Relaxed structures from a DFT study of gaseous ReOF5; name: pentafluorooxorhenium

They can include metastable forms and fragments. An ion may have rearranged or come apart. Learned potentials proposed many of the starting structures.

The neutral form of ReOF5 (5 F, 1 O and 1 Re atoms, singlet), relaxed in ωB97X-D3(BJ):
7
pbc="F F F"
Re -0.091 0.053 -0.04
O -1.442 0.837 -0.617
F -0.384 -1.469 -1.008
F 0.436 1.441 1.027
F 1.433 -0.833 0.617
F 1.011 0.669 -1.362
F -0.962 -0.698 1.381

The cation of ReOF5 (5 F, 1 O and 1 Re atoms, charge +1, doublet), relaxed in ωB97X-D3(BJ):
7
pbc="F F F"
Re -0.3 0.172 -0.129
O -1.628 0.926 -0.694
F -0.357 -1.404 -0.988
F 0.386 1.389 0.998
F 1.801 -1.027 0.774
F 0.991 0.649 -1.285
F -0.892 -0.704 1.324

The anion of ReOF5 (5 F, 1 O and 1 Re atoms, charge -1, doublet), relaxed in ωB97X-D3(BJ):
7
pbc="F F F"
Re -0.109 0.061 -0.051
O -1.461 0.813 -0.686
F -0.361 -1.571 -0.997
F 0.419 1.538 1.026
F 1.447 -0.803 0.678
F 1.077 0.652 -1.417
F -1.013 -0.688 1.447
